Relaxed structures: P63mc BeO(10-10) on R-3 CrGeTe3(0001)

7 cells of BeO(10-10) on 2 of CrGeTe3(0001), with [2-423] along [2-1-10]; the film is strained by +3.1% and −3.4% in the plane and +0.5% along its normal. The learned potential PET-MAD placed the film on the substrate, for up to three pairs of terminations. DFT then relaxed up to 6 Å on each side of the interface, with the rest of the substrate held and the rest of the film rigid, and the same atoms of each slab alone.

The interface (98 Be, 16 Cr, 16 Ge, 98 O and 48 Te atoms), relaxed in r2SCAN+rVV10:
276
Lattice="6.8752 0 0 0 11.9082 0 0 0 56" pbc="T T F"
Te 2.152 0.202 6.975
Te 5.625 1.763 6.975
Te 2.536 3.99 6.975
Te 5.59 6.156 6.975
Te 2.187 7.717 6.975
Te 5.974 9.944 6.975
Ge 0 3.969 7.51
Ge 3.438 9.924 7.51
Cr 0 0 8.723
Cr 3.438 1.985 8.68
Cr 3.438 5.954 8.723
Cr 0 7.939 8.68
Ge 0 3.969 9.893
Ge 3.438 9.924 9.893
Te 4.688 0.222 10.428
Te 1.286 1.783 10.428
Te 4.339 3.949 10.428
Te 1.25 6.176 10.428
Te 4.723 7.737 10.428
Te 0.901 9.903 10.428
Te 5.974 2.005 13.906
Te 2.152 4.171 13.906
Te 5.625 5.732 13.906
Te 2.536 7.959 13.906
Te 5.59 10.125 13.906
Te 2.187 11.686 13.906
Ge 3.438 1.985 14.441
Ge 0 7.939 14.441
Cr 0 0 15.61
Cr 3.438 5.954 15.61
Cr 0 3.969 15.654
Cr 3.438 9.924 15.654
Ge 3.438 1.985 16.824
Ge 0 7.939 16.824
Te 0.901 1.964 17.358
Te 4.688 4.191 17.358
Te 1.286 5.753 17.358
Te 4.339 7.918 17.358
Te 1.25 10.145 17.358
Te 4.723 11.707 17.358
Te 2.536 0.02 20.837
Te 5.59 2.186 20.837
Te 2.187 3.748 20.837
Te 5.974 5.974 20.837
Te 2.152 8.14 20.837
Te 5.625 9.702 20.837
Ge 0 0 21.372
Ge 3.438 5.954 21.372
Cr 0 3.969 22.541
Cr 3.438 9.924 22.541
Cr 3.438 1.985 22.585
Cr 0 7.939 22.585
Ge 0 0 23.755
Ge 3.438 5.954 23.755
Te 1.25 2.207 24.289
Te 4.723 3.768 24.289
Te 0.901 5.934 24.289
Te 4.688 8.161 24.289
Te 1.286 9.722 24.289
Te 4.339 11.888 24.289
Te 2.19 7.705 27.745
Te 5.973 9.944 27.739
Te 2.171 0.227 27.754
Te 5.612 1.784 27.783
Te 2.523 3.978 27.806
Te 5.583 6.135 27.771
Ge 3.433 9.925 28.269
Ge 6.868 3.97 28.358
Cr 6.868 7.94 29.433
Cr 3.441 1.982 29.511
Cr 3.429 5.96 29.525
Cr 0.005 11.903 29.474
Ge 3.43 9.922 30.645
Ge 0.008 3.972 30.748
Te 4.72 0.189 31.199
Te 1.235 6.211 31.24
Te 4.718 7.746 31.183
Te 0.887 9.903 31.154
Te 1.279 1.76 31.253
Te 4.334 3.966 31.261
O 5.29 1.661 34.306
O 0.372 3.366 34.295
O 2.347 5.054 34.309
O 4.311 6.753 34.322
O 6.277 8.46 34.303
O 1.368 10.16 34.337
O 3.321 11.862 34.31
Be 6.265 0.532 34.511
Be 1.355 2.226 34.464
Be 3.331 3.926 34.483
Be 5.285 5.626 34.524
Be 0.38 7.326 34.49
Be 2.34 9.032 34.536
Be 4.301 10.74 34.519
Be 3.917 1.259 34.944
O 0.843 0.838 35.011
O 2.807 2.535 34.995
Be 5.886 2.957 34.955
O 4.775 4.234 35.025
Be 0.977 4.652 34.952
O 6.741 5.937 35.011
Be 2.939 6.348 34.958
O 1.83 7.634 35.013
Be 4.91 8.053 34.957
O 3.798 9.339 35.01
Be 6.867 9.754 34.961
O 5.757 11.042 35.01
Be 1.955 11.466 34.964
O 4.287 0.832 36.605
Be 0.466 1.28 36.636
O 6.253 2.532 36.605
Be 2.426 2.977 36.629
O 1.339 4.232 36.603
Be 4.389 4.675 36.641
O 3.303 5.933 36.61
Be 6.357 6.379 36.64
O 5.27 7.636 36.608
Be 1.442 8.078 36.643
O 0.356 9.335 36.611
Be 3.41 9.785 36.647
O 2.324 11.04 36.612
Be 5.375 11.487 36.642
Be 2.94 0.406 37.378
O 1.829 1.686 37.388
Be 4.904 2.105 37.375
O 3.79 3.384 37.389
Be 6.868 3.804 37.376
O 5.756 5.088 37.391
Be 1.957 5.503 37.377
O 0.845 6.787 37.391
Be 3.922 7.205 37.377
O 2.81 8.491 37.389
Be 5.885 8.907 37.379
O 4.775 10.192 37.39
Be 0.975 10.61 37.378
O 6.74 11.893 37.389
Be 6.368 0.41 38.943
O 5.265 1.687 38.931
Be 1.458 2.111 38.943
O 0.354 3.388 38.931
Be 3.422 3.812 38.943
O 2.318 5.089 38.931
Be 5.386 5.514 38.943
O 4.283 6.79 38.931
Be 0.475 7.215 38.943
O 6.247 8.491 38.931
Be 2.44 8.916 38.943
O 1.336 10.193 38.931
Be 4.404 10.617 38.943
O 3.301 11.894 38.931
O 0.846 0.835 39.739
Be 3.913 1.261 39.727
O 2.81 2.537 39.739
Be 5.877 2.962 39.727
O 4.774 4.238 39.739
Be 0.967 4.663 39.727
O 6.739 5.939 39.739
Be 2.931 6.364 39.727
O 1.828 7.64 39.739
Be 4.895 8.065 39.727
O 3.792 9.341 39.739
Be 6.86 9.767 39.727
O 5.756 11.042 39.739
Be 1.949 11.468 39.727
O 4.283 0.836 41.271
Be 0.475 1.261 41.282
O 6.247 2.537 41.271
Be 2.44 2.962 41.282
O 1.336 4.239 41.271
Be 4.404 4.663 41.282
O 3.301 5.94 41.271
Be 6.368 6.364 41.282
O 5.265 7.641 41.271
Be 1.458 8.065 41.282
O 0.354 9.342 41.271
Be 3.422 9.767 41.282
O 2.318 11.043 41.271
Be 5.386 11.468 41.282
Be 2.931 0.41 42.066
O 1.828 1.686 42.078
Be 4.895 2.111 42.066
O 3.792 3.387 42.078
Be 6.86 3.812 42.066
O 5.756 5.088 42.078
Be 1.949 5.514 42.066
O 0.846 6.79 42.078
Be 3.913 7.215 42.066
O 2.81 8.491 42.078
Be 5.877 8.916 42.066
O 4.774 10.192 42.078
Be 0.967 10.617 42.066
O 6.739 11.893 42.078
Be 6.368 0.41 43.622
O 5.265 1.687 43.61
Be 1.458 2.111 43.622
O 0.354 3.388 43.61
Be 3.422 3.812 43.622
O 2.318 5.089 43.61
Be 5.386 5.514 43.622
O 4.283 6.79 43.61
Be 0.475 7.215 43.622
O 6.247 8.491 43.61
Be 2.44 8.916 43.622
O 1.336 10.193 43.61
Be 4.404 10.617 43.622
O 3.301 11.894 43.61
O 0.846 0.835 44.418
Be 3.913 1.261 44.406
O 2.81 2.537 44.418
Be 5.877 2.962 44.406
O 4.774 4.238 44.418
Be 0.967 4.663 44.406
O 6.739 5.939 44.418
Be 2.931 6.364 44.406
O 1.828 7.64 44.418
Be 4.895 8.065 44.406
O 3.792 9.341 44.418
Be 6.86 9.767 44.406
O 5.756 11.042 44.418
Be 1.949 11.468 44.406
O 4.287 0.831 45.952
Be 0.485 1.252 45.969
O 6.251 2.532 45.952
Be 2.45 2.953 45.969
O 1.34 4.233 45.952
Be 4.414 4.654 45.969
O 3.304 5.935 45.952
Be 6.378 6.355 45.969
O 5.269 7.636 45.952
Be 1.468 8.056 45.969
O 0.358 9.337 45.952
Be 3.432 9.758 45.969
O 2.322 11.038 45.952
Be 5.396 11.459 45.969
Be 2.92 0.424 46.697
O 1.835 1.679 46.74
Be 4.884 2.125 46.697
O 3.799 3.38 46.74
Be 6.849 3.826 46.697
O 5.763 5.081 46.74
Be 1.938 5.528 46.697
O 0.853 6.782 46.74
Be 3.902 7.229 46.697
O 2.817 8.483 46.74
Be 5.867 8.93 46.697
O 4.781 10.184 46.74
Be 0.956 10.631 46.697
O 6.745 11.886 46.74
O 5.271 1.681 48.322
O 0.36 3.382 48.322
O 2.325 5.083 48.322
O 4.289 6.784 48.322
O 6.253 8.485 48.322
O 1.342 10.187 48.322
O 3.307 11.888 48.322
Be 6.379 0.399 48.391
Be 1.468 2.1 48.391
Be 3.432 3.801 48.391
Be 5.396 5.502 48.391
Be 0.485 7.203 48.391
Be 2.45 8.904 48.391
Be 4.414 10.606 48.391
Be 3.81 1.383 48.808
Be 5.774 3.084 48.808
Be 0.864 4.785 48.808
Be 2.828 6.487 48.808
Be 4.792 8.188 48.808
Be 6.757 9.889 48.808
Be 1.846 11.59 48.808
O 0.871 0.804 49.038
O 2.836 2.505 49.038
O 4.8 4.206 49.038
O 6.764 5.907 49.038
O 1.853 7.608 49.038
O 3.818 9.31 49.038
O 5.782 11.011 49.038

The strained slab of P63mc BeO(10-10) alone (98 Be and 98 O atoms), relaxed in r2SCAN+rVV10:
196
Lattice="6.8752 0 0 0 11.9082 0 0 0 28" pbc="T T F"
O 5.289 1.66 6.63
O 0.378 3.361 6.63
O 2.342 5.063 6.63
O 4.306 6.764 6.63
O 6.271 8.465 6.63
O 1.36 10.166 6.63
O 3.324 11.867 6.63
Be 6.261 0.538 6.847
Be 1.35 2.239 6.847
Be 3.314 3.94 6.847
Be 5.278 5.641 6.847
Be 0.367 7.343 6.847
Be 2.332 9.044 6.847
Be 4.296 10.745 6.847
O 0.844 0.839 7.338
Be 3.92 1.256 7.268
O 2.808 2.54 7.338
Be 5.884 2.958 7.268
O 4.772 4.241 7.338
Be 0.973 4.659 7.268
O 6.737 5.942 7.338
Be 2.937 6.36 7.268
O 1.825 7.644 7.338
Be 4.902 8.061 7.268
O 3.79 9.345 7.338
Be 6.866 9.762 7.268
O 5.754 11.046 7.338
Be 1.955 11.464 7.268
O 4.287 0.832 8.932
O 6.251 2.533 8.932
O 1.341 4.235 8.932
O 3.305 5.936 8.932
O 5.269 7.637 8.932
O 0.359 9.338 8.932
O 2.323 11.039 8.932
Be 0.463 1.279 8.967
Be 2.427 2.98 8.967
Be 4.391 4.681 8.967
Be 6.355 6.383 8.967
Be 1.445 8.084 8.967
Be 3.409 9.785 8.967
Be 5.373 11.486 8.967
Be 2.94 0.403 9.699
O 1.828 1.687 9.716
Be 4.904 2.105 9.699
O 3.792 3.388 9.716
Be 6.868 3.806 9.699
O 5.757 5.09 9.716
Be 1.958 5.507 9.7
O 0.846 6.79 9.716
Be 3.922 7.208 9.7
O 2.81 8.492 9.716
Be 5.886 8.909 9.699
O 4.774 10.193 9.716
Be 0.976 10.611 9.699
O 6.739 11.894 9.716
Be 6.369 0.412 11.267
O 5.265 1.689 11.255
Be 1.458 2.113 11.267
O 0.354 3.39 11.255
Be 3.422 3.815 11.267
O 2.319 5.091 11.255
Be 5.386 5.516 11.267
O 4.283 6.792 11.255
Be 0.476 7.217 11.267
O 6.247 8.494 11.255
Be 2.44 8.918 11.267
O 1.337 10.195 11.255
Be 4.404 10.619 11.267
O 3.301 11.896 11.255
O 0.846 0.838 12.063
Be 3.913 1.263 12.051
O 2.81 2.539 12.063
Be 5.878 2.964 12.051
O 4.775 4.24 12.063
Be 0.967 4.665 12.051
O 6.739 5.941 12.063
Be 2.931 6.366 12.051
O 1.828 7.642 12.063
Be 4.896 8.068 12.051
O 3.792 9.344 12.063
Be 6.86 9.769 12.051
O 5.757 11.045 12.063
Be 1.949 11.47 12.051
O 4.283 0.838 13.595
Be 0.476 1.263 13.607
O 6.247 2.539 13.595
Be 2.44 2.964 13.607
O 1.337 4.241 13.595
Be 4.404 4.665 13.607
O 3.301 5.942 13.595
Be 6.369 6.366 13.607
O 5.265 7.643 13.595
Be 1.458 8.068 13.607
O 0.354 9.344 13.595
Be 3.422 9.769 13.607
O 2.319 11.045 13.595
Be 5.386 11.47 13.607
Be 2.931 0.412 14.39
O 1.828 1.688 14.403
Be 4.896 2.113 14.39
O 3.792 3.389 14.403
Be 6.86 3.815 14.39
O 5.757 5.091 14.403
Be 1.949 5.516 14.39
O 0.846 6.792 14.403
Be 3.913 7.217 14.39
O 2.81 8.493 14.403
Be 5.878 8.918 14.39
O 4.775 10.194 14.403
Be 0.967 10.619 14.39
O 6.739 11.895 14.403
Be 6.369 0.412 15.946
O 5.265 1.689 15.934
Be 1.458 2.113 15.946
O 0.354 3.39 15.934
Be 3.422 3.815 15.946
O 2.319 5.091 15.934
Be 5.386 5.516 15.946
O 4.283 6.792 15.934
Be 0.476 7.217 15.946
O 6.247 8.494 15.934
Be 2.44 8.918 15.946
O 1.337 10.195 15.934
Be 4.404 10.619 15.946
O 3.301 11.896 15.934
O 0.846 0.838 16.742
Be 3.913 1.263 16.73
O 2.81 2.539 16.742
Be 5.878 2.964 16.73
O 4.775 4.24 16.742
Be 0.967 4.665 16.73
O 6.739 5.941 16.742
Be 2.931 6.366 16.73
O 1.828 7.642 16.742
Be 4.896 8.068 16.73
O 3.792 9.344 16.742
Be 6.86 9.769 16.73
O 5.757 11.045 16.742
Be 1.949 11.47 16.73
O 4.287 0.833 18.276
Be 0.486 1.254 18.293
O 6.251 2.535 18.276
Be 2.45 2.955 18.293
O 1.34 4.236 18.276
Be 4.414 4.656 18.293
O 3.305 5.937 18.276
Be 6.379 6.358 18.293
O 5.269 7.638 18.276
Be 1.468 8.059 18.293
O 0.358 9.339 18.276
Be 3.432 9.76 18.293
O 2.322 11.04 18.276
Be 5.397 11.461 18.293
Be 2.92 0.426 19.021
Be 4.885 2.127 19.021
Be 6.849 3.829 19.021
Be 1.938 5.53 19.021
Be 3.903 7.231 19.021
Be 5.867 8.932 19.021
Be 0.956 10.633 19.021
O 1.835 1.681 19.064
O 3.799 3.382 19.064
O 5.764 5.083 19.064
O 0.853 6.784 19.064
O 2.817 8.486 19.064
O 4.781 10.187 19.064
O 6.746 11.888 19.064
O 5.271 1.683 20.647
O 0.36 3.384 20.647
O 2.325 5.085 20.647
O 4.289 6.786 20.647
O 6.253 8.488 20.647
O 1.343 10.189 20.647
O 3.307 11.89 20.647
Be 6.379 0.401 20.715
Be 1.468 2.102 20.715
Be 3.432 3.803 20.715
Be 5.397 5.504 20.715
Be 0.486 7.205 20.715
Be 2.45 8.907 20.715
Be 4.415 10.608 20.715
Be 3.81 1.385 21.132
Be 5.775 3.086 21.132
Be 0.864 4.787 21.132
Be 2.828 6.489 21.132
Be 4.793 8.19 21.132
Be 6.757 9.891 21.132
Be 1.846 11.592 21.132
O 0.871 0.806 21.363
O 2.836 2.507 21.363
O 4.8 4.208 21.363
O 6.764 5.91 21.363
O 1.854 7.611 21.363
O 3.818 9.312 21.363
O 5.782 11.013 21.363
